Relaxed structures: Ni3Tc on amorphous ZrO2

The learned potential PET-MAD made the oxide and the electrode by melting and quenching. DFT then relaxed the atoms toward forces of 0.1 eV/Å.

A periodic stack of oxide and electrode (Ni77O84Tc26Zr42), relaxed in r2SCAN:
229
Lattice="10.5 0 0 0 10.5 0 0 0 25.3797" pbc="T T T"
Zr 2.106 2.747 0.057
Zr 2.125 8.356 0.122
O 0.614 9.539 0.237
Zr 9.845 0.605 0.319
O 3.431 4.283 0.635
Zr 9.97 5.822 0.642
Zr 7.642 3.165 0.698
O 3.521 1.436 0.883
O 5.999 9.894 0.951
O 1.153 6.807 1.127
O 3.834 6.771 1.065
O 0.907 4.185 1.22
O 6.451 7.313 1.242
O 3.251 9.349 1.434
O 0.957 1.615 1.525
O 6.072 4.636 1.718
O 8.789 9.702 1.682
O 8.818 4.554 1.784
O 8.872 1.771 1.928
O 6.355 2.056 1.858
Zr 2.467 5.45 2.07
O 9.2 7.05 2.086
Zr 4.808 8.255 2.259
Zr 7.244 0.274 2.508
Zr 2.599 0.596 2.518
Zr 7.48 6.068 2.732
Zr 10.466 2.876 2.992
Zr 5.622 3.326 3.303
Zr 9.648 8.604 3.348
O 3.759 4.514 3.404
O 0.998 9.564 3.364
O 3.098 7.105 3.519
O 4.066 1.88 3.567
O 5.712 6.864 3.614
O 5.965 9.445 3.572
O 0.919 4.563 3.778
O 3.55 9.858 3.842
O 1.581 1.893 3.994
O 7.238 4.425 4.047
O 8.365 9.973 4.186
O 6.537 1.475 4.274
O 8.163 7.342 4.287
O 9.587 2.059 4.705
O 0.457 7.356 4.726
Zr 2.165 8.543 4.798
Zr 4.839 0.454 4.995
Zr 4.379 6.057 5.008
Zr 2.979 3.288 5.055
Zr 6.618 8.221 5.222
O 5.04 4.028 5.376
O 4.388 8.14 5.621
Zr 0.524 5.517 5.716
Zr 8.083 0.934 5.754
O 2.638 5.355 5.783
Zr 0.707 1.255 5.944
O 9.135 4.928 6
O 6.233 6.316 6.041
O 2.002 10.188 5.957
O 3.711 1.706 6.104
O 1.247 3.274 6.21
Zr 7.18 4.467 6.19
O 6.434 10.128 6.152
O 9.754 10.42 6.336
O 7.178 2.522 6.574
Ni 3.115 0.402 7.415
Ni 2.703 6.266 7.55
Ni 4.44 7.955 7.575
Ni 9.187 5.637 7.815
Ni 6.812 6.807 7.811
Ni 0.413 7.253 8.022
Ni 6.408 9.433 7.978
Ni 10.156 9.704 8.022
Ni 1.373 2.966 8.112
Ni 2.13 8.805 8.247
Ni 7.733 2.505 8.372
Ni 9.956 1.561 8.715
Ni 3.405 4.232 8.937
Tc 8.381 8.158 9.013
Ni 8.17 0.149 9.077
Ni 3.621 1.887 9.244
Ni 1.234 5.309 9.157
Tc 1.531 0.557 9.296
Ni 5.233 5.568 9.278
Tc 4.266 9.756 9.26
Ni 5.963 1 9.434
Ni 7.517 4.771 9.375
Ni 5.598 3.26 9.548
Tc 9.86 3.785 9.632
Ni 5.761 7.794 9.635
Tc 3.254 7.144 9.714
Ni 0.286 8.644 9.94
Tc 9.615 6.338 10.06
Tc 1.622 3.037 10.469
Tc 8.082 2.209 10.679
Ni 6.746 9.663 10.719
Ni 2.39 9.195 10.764
Tc 9.998 0.259 10.921
Ni 2.81 5.153 11.031
Ni 7.357 6.671 11.03
Ni 4.189 0.656 11.168
Ni 1.136 6.83 11.199
Ni 8.849 8.682 11.405
Ni 3.949 3.101 11.506
Tc 6.26 4.384 11.515
Ni 4.906 6.366 11.52
Ni 4.654 8.725 11.524
Ni 8.755 4.59 11.638
Ni 1.821 0.917 11.71
Ni 6.043 1.993 11.97
Tc 10.192 2.415 12
Ni 0.721 4.692 12.365
Ni 0.664 8.806 12.461
Ni 2.959 7.339 12.569
Tc 8.028 0.44 12.708
Ni 9.453 6.772 12.663
Tc 6.947 8.169 12.932
Ni 3.032 9.873 12.933
Ni 5.661 10.336 12.927
Ni 1.988 2.706 13.306
Ni 7.915 3.029 13.266
Tc 3.392 4.82 13.263
Ni 7.442 5.606 13.302
Ni 4.126 1.577 13.384
Ni 0.624 0.505 13.764
Ni 5.577 3.74 13.845
Ni 5.289 6.215 13.84
Ni 0.985 6.559 13.823
Tc 9.235 9.147 13.928
Ni 4.615 8.468 13.955
Ni 10.231 2.922 14.298
Ni 9.521 5.114 14.392
Ni 6.461 1.571 14.539
Tc 1.776 8.724 14.681
Ni 1.696 4.476 14.923
Ni 3.133 6.762 14.901
Ni 2.831 0.384 14.992
Ni 8.008 7.26 15.018
Tc 8.941 0.92 15.078
Tc 6.628 9.584 15.168
Tc 3.611 2.732 15.373
Ni 10.279 7.728 15.603
Ni 4.366 4.941 15.679
Tc 6.904 5.131 15.685
Ni 8.29 3.116 15.775
Tc 1.277 2.041 15.883
Tc 5.681 7.338 16.013
Ni 3.899 9.029 16.129
Ni 4.939 0.683 16.156
Tc 0.434 10.165 16.299
Ni 5.91 3.031 16.435
Ni 1.233 6.146 16.471
Ni 10.434 3.93 16.591
Ni 9.305 5.9 16.626
Tc 8.481 9.079 16.77
Tc 7.365 0.924 17.039
Ni 2.342 4.096 17.245
Ni 3.553 6.646 17.151
Ni 2.683 0.318 17.337
Ni 1.911 8.448 17.299
Ni 9.802 1.756 17.547
Ni 3.94 2.291 17.65
Tc 7.455 6.963 17.629
Ni 5.995 9.316 17.576
Ni 7.888 4.28 17.743
Ni 5.456 5.165 17.724
Ni 10.317 7.585 17.982
Ni 9.587 9.976 18.607
O 3.135 7.635 18.725
O 6.714 1.579 18.922
O 3.565 0.764 19.049
O 1.959 4.13 19.192
Zr 10.426 4.652 19.266
O 10.392 2.381 19.367
O 5.493 9.77 19.419
O 4.788 5.277 19.546
Zr 1.96 1.977 19.614
O 8.471 4.099 19.615
O 0.629 6.583 19.552
O 7.477 6.894 19.688
Zr 2.916 5.909 19.787
Zr 3.492 9.278 19.886
Zr 8.379 2.01 19.997
Zr 6.66 5.049 20.17
O 9.061 9.309 20.421
O 1.57 10.209 20.378
Zr 5.331 1.261 20.511
O 3.81 2.71 20.494
Zr 6.89 8.691 20.453
Zr 0.41 8.405 20.636
O 6.622 3.048 20.941
O 5.049 7.968 21.122
O 7.114 0.251 21.236
O 2.39 7.759 21.27
O 0.286 4.465 21.403
O 1.639 2.1 21.702
O 2.951 5.181 21.692
O 3.83 10.285 21.679
O 9.278 1.591 21.884
O 6.726 5.581 22.082
O 10.166 7.016 22.064
Zr 3.408 3.265 22.404
Zr 8.757 10.145 22.448
O 7.684 8.282 22.521
O 0.225 9.587 22.515
Zr 1.87 0.27 22.64
O 5.179 1.926 22.569
O 8.534 4.052 22.679
Zr 1.314 5.887 22.713
Zr 4.189 8.261 22.911
Zr 10.276 3.074 22.98
Zr 6.585 3.499 23.042
Zr 8.497 6.225 23.027
O 4.754 4.341 23.621
O 1.733 3.916 23.671
O 5.597 9.683 23.741
O 3.157 1.77 23.86
O 2.562 7.064 23.881
O 10.244 5.359 24.046
O 2.972 9.617 24.013
O 0.695 1.364 24.131
O 5.45 7.214 24.189
O 8.395 10.202 24.443
Zr 4.89 0.858 24.574
O 6.468 2.123 24.666
O 7.088 4.749 24.746
O 8.529 7.112 24.844
O 9.206 2.594 24.875
Zr 6.988 8.571 24.943
Zr 5.136 5.48 25.333

A periodic stack of oxide and electrode (Ni77O84Tc26Zr42), relaxed in r2SCAN:
229
Lattice="10.5 0 0 0 10.5 0 0 0 25.8965" pbc="T T T"
Zr 6.476 8.143 0.018
O 10.29 8.196 0.019
Zr 7.783 1.519 0.154
Zr 3.861 10.213 0.203
Zr 3.449 3.099 0.643
O 6.941 10.19 0.666
O 7.318 3.518 0.831
O 9.549 2.112 1.114
O 9.98 4.661 1.109
O 5.842 6.343 1.087
O 4.765 8.658 1.193
O 1.644 2.37 1.344
Zr 9.45 6.602 1.278
O 2.146 10.152 1.405
O 2.383 7.133 1.523
O 4.431 1.308 1.573
O 7.922 8.044 1.612
O 3.798 4.565 1.992
O 10.239 10.242 2.013
Zr 4.187 6.87 2.218
O 7.518 1.402 2.463
Zr 8.592 3.567 2.5
Zr 8.148 9.848 2.453
Zr 1.551 8.607 2.621
O 10.38 7.499 2.908
Zr 0.936 1.464 2.97
O 8.521 5.687 2.962
Zr 5.5 1.049 3.34
O 10.276 2.997 3.519
O 3.366 8.341 3.598
O 6.439 9.692 3.592
O 5.514 2.985 3.824
O 2.44 2.481 3.984
Zr 3.682 4.176 4.006
O 4.838 6.008 4.057
O 1.433 10.056 4.14
O 2.182 5.407 4.423
O 8.95 9.329 4.386
O 8.045 3.474 4.514
Zr 9.139 6.96 4.492
O 4.019 0.587 4.83
O 6.626 1.033 5.336
O 7.332 7.461 5.324
Zr 3.307 9.324 5.384
O 0.302 1.46 5.467
O 9.938 5.416 5.491
Zr 9.827 3.311 5.615
O 0.399 7.833 5.631
Zr 7.167 9.623 5.608
Zr 6.473 2.983 5.736
Zr 5.409 6.757 5.845
O 4.123 3.352 5.929
Zr 0.032 9.903 5.871
Zr 2.463 1.964 6.037
Zr 1.426 6.033 6.105
O 3.232 7.244 6.096
O 6.325 4.995 6.245
O 5.263 8.892 6.165
O 1.288 3.769 6.405
O 2.016 10.402 6.633
O 8.739 10.134 6.785
O 8.367 2.973 7.022
Ni 4.859 4.347 7.527
Ni 7.577 5.22 7.681
Ni 3.507 6.685 7.882
Ni 5.029 8.693 8.199
Ni 5.619 1.978 8.431
Ni 3.424 2.63 8.378
Ni 1.242 4.069 8.373
Ni 1.45 0.314 8.503
Ni 7.897 7.526 8.487
Ni 9.355 10.497 8.532
Ni 3.913 0.266 8.69
Ni 7.89 1.98 8.745
Ni 9.256 3.865 8.661
Ni 9.812 6.119 8.668
Ni 0.169 8.404 8.676
Ni 5.722 6.296 8.761
Ni 2.571 8.769 9.014
Tc 1.589 6.42 9.428
Ni 6.475 10.458 9.364
Ni 10.428 1.999 9.452
Ni 3.594 4.779 9.481
Tc 6.143 3.974 9.736
Tc 7.854 5.64 10.109
Ni 4.047 7.246 10.095
Ni 6.265 8.128 10.141
Ni 8.494 9 10.178
Tc 2.117 2.653 10.277
Ni 4.385 1.521 10.496
Ni 0.195 4.561 10.572
Ni 8.696 0.839 10.686
Tc 0.227 9.8 10.694
Ni 2.387 0.17 10.777
Ni 4.499 9.565 10.777
Ni 8.667 3.256 10.948
Tc 10.26 7.34 10.909
Ni 6.552 1.91 10.962
Ni 5.607 5.941 11.26
Ni 2.257 8.122 11.252
Ni 2.798 5.744 11.511
Ni 4.353 3.713 11.577
Ni 6.892 9.944 11.726
Ni 0.246 1.822 11.792
Ni 7.639 7.536 11.84
Ni 8.88 5.513 12.246
Ni 1.779 3.833 12.282
Ni 6.897 4.168 12.306
Ni 3.005 1.735 12.426
Ni 9.145 10.042 12.65
Ni 0.679 5.981 12.73
Ni 5.126 0.516 12.82
Ni 7.889 1.82 12.812
Tc 5.263 8.084 12.766
Ni 3.153 9.572 12.95
Ni 0.807 8.431 12.956
Ni 1.061 0.166 13.282
Tc 9.677 3.533 13.338
Tc 4.574 5.418 13.358
Ni 9.288 7.5 13.45
Ni 5.672 2.676 13.569
Tc 2.814 7.148 13.556
Tc 6.974 6.245 13.93
Tc 7.242 8.954 14.014
Tc 1.215 2.329 14.091
Ni 3.499 3.409 14.197
Ni 9.406 1.219 14.526
Ni 1.415 4.699 14.522
Ni 3.214 0.944 14.603
Ni 6.868 0.835 14.714
Ni 10.128 9.43 14.741
Tc 4.816 9.588 14.93
Tc 9.31 5.389 14.958
Tc 7.79 3.303 15.086
Tc 0.739 7.086 15.183
Ni 4.718 7.099 15.15
Ni 5.495 4.556 15.381
Tc 2.257 9.106 15.438
Ni 8.64 7.727 15.67
Ni 10.226 3.146 15.806
Tc 5.042 2.087 15.937
Ni 3.179 5.438 15.852
Tc 0.895 0.716 16.209
Ni 2.328 2.903 16.262
Ni 6.418 8.071 16.309
Ni 7.324 5.814 16.408
Tc 8.453 10.33 16.451
Ni 0.916 4.949 16.816
Tc 3.374 0.62 16.958
Tc 0.033 8.759 17.004
Tc 6.028 10.404 16.992
Ni 4.143 8.563 17.159
Tc 8.563 2.007 17.312
Ni 6.639 3.666 17.335
Ni 5.042 6.232 17.327
Tc 4.215 3.87 17.416
Ni 9.789 6.581 17.442
Ni 2.06 7.1 17.357
Ni 8.985 4.402 17.468
Ni 8.203 8.369 17.903
Ni 0.556 2.725 17.956
Ni 1.998 9.535 18.068
Ni 10.274 0.286 18.353
Ni 5.215 1.739 18.391
Ni 5.882 8.39 18.684
O 9.04 5.684 18.983
O 2.221 6.288 19.104
O 4.491 3.471 19.342
O 8.211 2.14 19.392
Zr 7.651 0.033 19.698
O 1.234 3.423 19.651
O 7.56 8.439 19.704
Zr 0.494 5.431 19.778
O 2.483 9.471 19.833
Zr 3.572 7.444 20.021
O 5.834 1.113 20.115
Zr 6.535 3.225 20.181
O 9.742 0.124 20.252
Zr 10.071 2.333 20.464
O 10.175 7.371 20.57
Zr 3.942 0.205 20.686
Zr 8.191 6.734 20.681
Zr 3.139 3.763 20.934
O 4.297 5.784 20.911
O 2.73 1.727 21.007
O 7.095 5.011 21
Zr 0.657 9.111 20.988
O 9.739 4.276 21.076
O 2.084 7.67 21.492
O 1.703 5.04 21.576
O 4.407 8.816 21.653
O 5.175 3.442 21.825
O 8.197 2.412 21.865
O 6.549 7.437 21.902
O 7.497 10.319 21.859
O 0.196 1.629 22.313
O 2.104 10.046 22.294
Zr 5.594 5.787 22.543
O 4.613 0.723 22.596
O 8.828 6.303 22.677
O 9.979 9.312 22.811
Zr 8.783 4.158 22.91
Zr 6.087 9.278 22.859
O 2.951 3.293 23.015
Zr 8.897 0.797 23.127
Zr 2.21 1.332 23.227
Zr 2.812 8.261 23.312
O 3.633 6.355 23.421
Zr 5.239 2.431 23.621
O 6.817 4.306 23.622
Zr 1.907 5.217 23.604
O 1.115 7.129 23.848
O 10.492 4.555 24
Zr 9.465 7.682 24
O 6.786 1.29 24.202
O 7.596 8.691 24.183
O 5.908 6.63 24.428
O 8.968 2.647 24.453
O 4.868 9.16 24.529
O 0.965 1.426 24.828
O 3.702 1.499 24.912
O 2.246 9.574 24.874
O 9.15 0.182 25.099
O 4.936 3.751 25.251
O 2.108 4.154 25.411
O 8.306 6.351 25.476
Zr 6.52 5.045 25.6
Zr 0.195 3.249 25.681
Zr 0.458 10.174 25.891

A periodic stack of oxide and electrode (Ni77O84Tc26Zr42), relaxed in r2SCAN:
229
Lattice="10.5 0 0 0 10.5 0 0 0 25.7134" pbc="T T T"
Zr 1.831 5.607 0.025
Zr 3.925 8.514 0.035
Zr 8.152 2.517 0.162
O 0.853 0.877 0.37
Zr 2.297 2.301 0.65
O 6.263 1.713 0.702
O 5.01 6.762 0.695
O 8.721 0.671 0.846
O 6.901 4.364 0.992
O 2.539 7.262 1.132
O 6.907 9.023 1.262
O 8.286 6.696 1.353
O 2.134 4.175 1.491
O 0.336 6.068 1.539
Zr 5.243 3.492 1.675
O 3.761 1.304 1.786
O 9.647 9.034 1.78
Zr 9.179 4.933 2.019
Zr 5.669 0.124 2.058
O 9.032 2.771 2.149
Zr 10.247 0.633 2.197
O 4.273 9.029 2.227
Zr 0.846 7.788 2.538
O 1.363 1.991 2.672
O 4.205 4.85 2.819
Zr 4.271 6.954 2.825
O 1.356 9.806 2.784
Zr 7.924 8.174 2.901
O 5.894 2.205 3.07
O 6.36 6.855 3.063
O 7.187 10.106 3.437
Zr 2.793 0.599 3.503
Zr 2 3.978 3.575
O 10.472 4.244 3.634
O 7.852 4.664 3.772
O 2.317 7.105 3.792
O 9.798 7.433 3.864
O 9.668 0.904 4.163
O 3.268 2.553 4.266
O 4.58 0.268 4.424
Zr 8.929 2.908 4.362
Zr 6.632 6 4.939
O 4.663 6.859 4.863
Zr 5.232 2.544 4.971
O 7.571 8.078 5.008
O 7.299 1.853 5.316
O 2.268 4.811 5.374
Zr 7.477 10.283 5.421
O 2.048 0.288 5.458
O 5.555 4.41 5.61
Zr 2.826 6.761 5.858
O 10.115 2.645 5.992
Zr 9.429 7.496 5.998
O 8.277 5.864 6.209
O 9.367 9.67 6.19
Zr 0.266 0.743 6.252
O 0.838 7.138 6.347
Zr 3.949 10.381 6.516
O 5.958 9.833 6.564
O 4.717 1.784 6.734
O 3.356 8.492 6.759
Ni 2.186 4.214 7.142
Ni 4.521 4.879 7.165
Ni 10.374 2.938 7.859
Ni 6.116 2.079 7.987
Ni 2.162 2.113 8.102
Ni 8.033 5.958 8.084
Ni 9.335 9.445 8.159
Ni 0.909 6.736 8.256
Ni 6.478 10.204 8.337
Ni 6.203 4.441 8.608
Ni 3.227 8.121 8.627
Ni 8.228 3.539 8.75
Ni 3.048 5.684 8.813
Ni 2.583 0.002 8.858
Ni 5.364 6.589 8.89
Ni 0.339 0.675 8.952
Ni 8.336 1.17 8.953
Ni 7.356 8.115 8.987
Ni 3.989 3.362 9.097
Ni 1.357 4.045 9.319
Ni 9.783 5.051 9.538
Ni 9.454 7.389 9.688
Tc 0.954 8.816 9.724
Ni 5.286 8.737 9.867
Tc 4.607 0.83 10.035
Ni 9.993 2.547 10.143
Tc 6.53 2.544 10.262
Ni 7.344 5.893 10.291
Tc 2.184 1.928 10.509
Tc 9.323 9.907 10.546
Ni 5.222 4.918 10.637
Ni 1.064 6.375 10.646
Ni 6.918 10.407 10.596
Ni 3.161 9.398 10.749
Tc 3.525 6.966 10.779
Ni 2.853 4.554 10.946
Ni 8.458 3.942 11.224
Ni 4.399 2.871 11.486
Tc 7.646 8.141 11.482
Ni 0.382 4.313 11.724
Ni 9.123 6.088 11.798
Ni 5.6 6.961 11.781
Ni 1.186 10.367 11.774
Ni 8.293 1.616 11.877
Tc 10.329 8.192 12.068
Ni 5.129 9.354 12.148
Ni 5.934 1.216 12.329
Ni 0.218 2.029 12.273
Ni 2.113 8.101 12.334
Tc 3.461 0.804 12.402
Ni 6.548 3.482 12.52
Ni 2.136 5.715 12.798
Ni 2.471 3.197 12.864
Ni 4.669 4.947 12.977
Ni 9.644 10.447 12.952
Ni 7.42 10.016 13.062
Ni 7.106 5.746 13.168
Tc 8.754 3.77 13.68
Ni 3.973 7.167 13.684
Ni 10.327 5.953 13.754
Ni 8.62 7.734 13.753
Ni 6.247 8.082 13.847
Ni 1.578 1.121 13.951
Ni 3.085 9.388 14.032
Tc 4.479 2.536 14.074
Ni 0.678 3.735 14.12
Ni 0.647 9.365 14.308
Tc 5.248 10.465 14.332
Ni 9.738 1.7 14.428
Ni 7.375 1.575 14.512
Ni 1.621 7.267 14.507
Ni 6.449 3.873 14.817
Ni 3.134 4.872 14.766
Tc 5.554 6.127 15.269
Tc 8.861 9.883 15.274
Tc 8.479 5.469 15.419
Ni 3.266 0.752 15.7
Ni 10.004 7.534 15.755
Ni 7.456 7.785 15.879
Tc 4.814 8.41 15.937
Tc 2.273 2.95 15.969
Tc 0.844 5.379 16.028
Ni 9.965 3.37 16.184
Tc 0.711 0.969 16.267
Tc 5.493 1.883 16.258
Ni 3.03 6.731 16.254
Tc 2.125 9.08 16.3
Tc 6.652 10.159 16.275
Ni 4.817 4.188 16.582
Tc 7.605 3.452 16.866
Tc 8.79 1.239 16.956
Ni 10.33 9.369 17.197
Ni 7.071 5.905 17.396
Ni 4.381 10.25 17.534
Tc 2.709 4.751 17.575
Ni 4.805 6.43 17.671
Ni 9.489 5.375 17.765
Ni 0.932 7.151 17.761
Ni 8.742 7.768 17.829
Ni 3.629 2.223 17.908
Tc 2.003 0.202 18.122
Ni 1.056 2.697 18.1
Ni 3.229 8.204 18.186
Zr 6.372 1.328 18.812
O 7.105 3.354 18.835
O 8.42 1.016 18.985
O 6.08 6.368 19.106
O 7.811 8.387 19.451
O 4.781 2.448 19.606
Zr 5.184 4.539 19.577
O 3.064 4.782 19.562
O 1.322 6.957 19.636
Zr 5.585 8.391 19.571
O 0.659 10.171 19.677
O 9.493 5.167 19.819
O 0.342 2.987 19.896
O 5.686 10.38 20.126
Zr 8.671 3.186 20.249
Zr 1.124 4.989 20.194
Zr 9.122 9.857 20.216
Zr 1.927 8.659 20.661
O 2.918 0.085 20.805
O 7.123 4.802 20.85
Zr 8.223 6.634 20.777
O 3.929 7.926 20.756
Zr 1.172 1.351 21.009
O 9.839 8.056 21.073
O 9.529 1.262 21.226
Zr 4.482 1.261 21.309
O 6.862 2.124 21.321
O 2.802 2.582 21.301
O 4.694 5.032 21.619
O 6.476 7.616 21.584
O 7.969 9.904 21.923
O 1.095 4.494 22.206
O 8.702 3.527 22.331
O 1.933 7.268 22.267
O 0.931 9.723 22.283
Zr 3.917 6.671 22.546
Zr 6.37 3.997 22.6
O 9.177 6.159 22.581
Zr 8.177 1.335 22.823
O 5.202 0.166 22.927
O 1.092 1.83 22.95
O 4.659 2.74 22.938
Zr 0.051 7.691 23.051
Zr 6.469 9.006 23.103
Zr 2.641 3.354 23.205
Zr 10.029 4.326 23.71
O 4.768 7.934 23.857
O 3.127 5.435 24.008
O 6.444 5.359 23.971
O 6.885 2.57 24.09
Zr 1.211 0.118 24.175
O 7.432 0.012 24.327
O 9.406 2.083 24.313
O 0.409 6.198 24.449
O 10.104 9.144 24.444
O 2.951 1.411 24.503
O 7.5 7.884 24.517
Zr 5.119 1.456 24.661
O 2.362 9.097 24.716
O 1.321 3.676 24.842
O 9.174 4.381 25.616
O 4.191 3.196 25.674
Zr 6.781 6.284 25.699
Zr 8.472 9.34 25.683
O 4.943 10.2 25.7

A periodic stack of oxide and electrode (Ni77O84Tc26Zr42), relaxed in r2SCAN:
229
Lattice="10.5 0 0 0 10.5 0 0 0 25.6471" pbc="T T T"
O 4.145 2.214 0.008
Zr 6.4 5.397 0.211
O 2.068 0.369 0.342
Zr 3.365 7.15 0.334
Zr 9.368 3.935 0.432
Zr 8.213 9.005 0.389
O 4.338 9.014 0.627
O 8.043 2.238 0.665
O 0.564 2.617 0.687
O 1.508 8.171 0.926
Zr 5.999 1.92 1.181
O 10.003 10.397 1.196
O 0.218 5.053 1.322
O 6.752 7.912 1.342
O 4.74 5.963 1.353
O 9.327 7.761 1.511
O 5.877 3.833 1.596
O 2.675 3.676 1.747
O 7.866 5.315 1.763
O 7.285 10.365 1.779
Zr 1.514 9.838 2.083
O 4.658 0.843 2.212
Zr 0.592 6.772 2.268
Zr 5.475 9.314 2.409
Zr 8.895 1.153 2.505
O 2.803 6.831 2.511
O 9.348 3.184 2.672
Zr 0.982 3.257 2.858
Zr 3.744 4.967 2.896
Zr 7.886 7.145 3.013
O 0.797 1.127 3.204
O 6.986 1.969 3.199
O 3.382 9.526 3.206
Zr 7.257 4.033 3.324
O 1.352 5.093 3.621
O 1.006 8.565 3.582
O 5.744 7.786 3.734
O 9.787 6.682 3.804
O 5.367 4.409 4.007
O 3.171 2.944 4.131
Zr 3.922 1.022 4.252
O 7.586 5.689 4.438
O 8.134 8.59 4.434
O 5.806 10.362 4.392
O 8.973 0.898 4.509
Zr 2.861 7.841 4.502
O 3.412 5.803 4.842
O 0.597 3.106 5.176
Zr 7.126 1.337 5.348
O 2.417 0.326 5.386
Zr 0.464 0.94 5.405
O 7.618 3.326 5.358
Zr 9.716 7.798 5.564
Zr 6.228 8.587 5.619
O 5.088 2.031 5.688
Zr 1.246 5.104 5.69
Zr 4.412 4.037 5.795
O 4.15 8.625 5.814
O 1.373 7.245 5.863
O 10.329 9.641 6.047
O 9.836 5.681 6.312
Zr 7.851 5.011 6.482
O 7.619 7.243 6.57
O 7.141 10.199 6.627
O 5.777 5.197 6.733
O 2.792 4.598 6.935
Ni 0.614 2.845 7.121
Ni 3.268 10.009 7.108
Ni 4.462 1.817 7.601
Ni 1.759 7.615 7.906
Ni 10.377 9.33 7.909
Ni 9.004 2.523 7.971
Ni 6.089 6.761 7.981
Ni 5.675 10.337 7.986
Ni 8.457 7.972 8.15
Ni 2.034 1.251 8.194
Ni 9.991 4.997 8.152
Ni 3.571 6.048 8.259
Tc 8.114 0.188 8.402
Ni 2.828 3.458 8.48
Ni 5.481 4.341 8.501
Ni 4.2 8.391 8.616
Ni 6.665 2.223 8.671
Ni 10.39 0.9 9.16
Ni 7.894 4.205 9.215
Ni 3.911 0.235 9.433
Ni 0.541 3.099 9.434
Ni 1.566 5.425 9.42
Ni 6.528 8.567 9.42
Tc 1.685 9.607 9.427
Tc 10.356 7.218 9.683
Ni 4.635 2.481 9.931
Tc 7.917 6.468 9.988
Ni 3.73 4.772 10.238
Ni 5.155 6.714 10.209
Ni 2.716 7.416 10.182
Tc 9.193 9.363 10.164
Ni 8.49 2.107 10.255
Tc 6.568 0.377 10.369
Ni 10.007 4.922 10.509
Ni 2.275 1.759 10.554
Ni 6.012 4.293 10.824
Ni 4.765 9.107 10.964
Ni 0.373 0.337 11.476
Tc 1.739 3.951 11.517
Ni 0.779 8.525 11.533
Ni 7.331 8.695 11.623
Ni 2.652 10.113 11.551
Ni 4.551 0.963 11.796
Ni 10.305 2.569 11.832
Ni 8.184 4.238 11.755
Ni 1.351 6.262 11.787
Ni 8.467 0.509 12.003
Tc 6.773 6.255 12.137
Ni 6.657 2.161 12.159
Tc 3.946 3.251 12.21
Tc 9.303 6.934 12.21
Ni 4.249 5.709 12.313
Ni 2.906 7.971 12.534
Ni 5.208 7.888 12.861
Ni 10.375 4.822 13.005
Tc 2.238 1.611 13.178
Tc 6.161 10.186 13.195
Ni 6.064 4.159 13.282
Tc 9.46 9.15 13.284
Ni 1.374 9.71 13.541
Tc 8.7 3.007 13.659
Ni 10.196 0.921 13.786
Ni 2.215 4.758 13.813
Tc 3.787 10.133 13.816
Ni 7.423 7.961 13.86
Tc 0.977 7.15 14.121
Ni 7.845 0.92 14.238
Ni 4.732 1.914 14.158
Tc 8.201 5.363 14.26
Ni 3.645 6.702 14.299
Ni 0.578 3.012 14.409
Ni 5.986 6.232 14.572
Tc 4.372 4.474 15.07
Ni 5.349 8.653 15.083
Ni 6.739 2.794 15.158
Ni 9.233 7.364 15.295
Tc 2.658 8.569 15.448
Ni 2.752 2.834 15.499
Ni 0.149 9.253 15.519
Ni 1.32 0.936 15.588
Tc 0.042 5.258 15.569
Ni 8.122 9.484 15.575
Tc 6.166 0.497 15.92
Ni 2.365 5.819 16.05
Ni 3.794 0.482 16.106
Ni 8.716 3.705 16.087
Tc 9.382 1.401 16.157
Ni 6.945 7.487 16.438
Ni 6.387 4.707 16.532
Tc 4.68 6.613 16.532
Ni 4.929 2.53 16.687
Tc 0.543 3.056 16.868
Ni 8.584 5.84 17.12
Tc 0.558 7.311 17.152
Ni 5.011 9.101 17.281
Ni 1.996 9.971 17.306
Ni 7.294 2.361 17.48
Ni 3.852 4.479 17.492
Ni 2.668 1.929 17.646
Tc 8.962 8.28 17.644
Ni 10.294 10.271 17.634
Ni 7.7 10.428 17.698
Ni 2.885 7.774 17.762
O 0.431 4.061 18.66
O 7.834 5.132 18.826
O 1.561 7.122 19.044
O 4.337 8.57 19.083
Zr 5.846 5.017 19.18
O 3.612 5.067 19.441
O 8.107 2.414 19.548
O 8.411 7.949 19.466
Zr 3.353 10.428 19.457
O 7.63 0.006 19.643
O 3.027 1.927 19.586
Zr 2.127 3.667 19.694
Zr 9.556 0.741 19.783
Zr 9.25 4.14 19.806
Zr 6.437 8.782 19.795
O 5.729 6.776 20.135
O 5.236 0.179 20.285
Zr 10.449 7.702 20.3
Zr 3.486 7.049 20.358
O 0.174 2.316 20.633
O 5.797 3.601 20.639
O 9.823 5.853 20.722
O 2.109 9.531 20.684
Zr 6.579 1.588 20.753
O 9.907 9.661 20.966
O 1.843 4.177 21.622
O 1.806 7.11 21.656
O 4.26 8.332 21.824
O 7.03 8.73 21.774
O 8.912 3.875 21.94
O 4.218 5.831 22.076
O 8.085 0.894 22.167
Zr 0.287 3.125 22.538
O 6.881 5.69 22.55
O 9.699 7.604 22.46
O 5.95 2.124 22.651
Zr 5.387 4.109 22.739
Zr 2.205 9.067 22.673
Zr 5.768 7.393 22.79
Zr 8.79 9.406 22.773
Zr 8.97 5.759 22.882
Zr 2.374 5.674 23.181
O 3.485 10.394 23.391
O 0.351 4.979 23.513
O 0.507 9.962 23.52
O 3.589 3.953 23.642
O 1.491 2.167 23.909
Zr 7.483 1.781 24.016
O 2.694 7.606 24.041
O 9.472 2.555 24.221
O 7.689 8.209 24.224
O 8.721 0.061 24.58
O 6.4 3.729 24.561
O 5.248 6.633 24.631
O 8.456 5.33 24.878
Zr 0.207 0.87 24.999
O 6.094 0.678 25.098
Zr 3.989 0.235 25.189
O 2.459 5.406 25.296
Zr 2.522 3.315 25.376
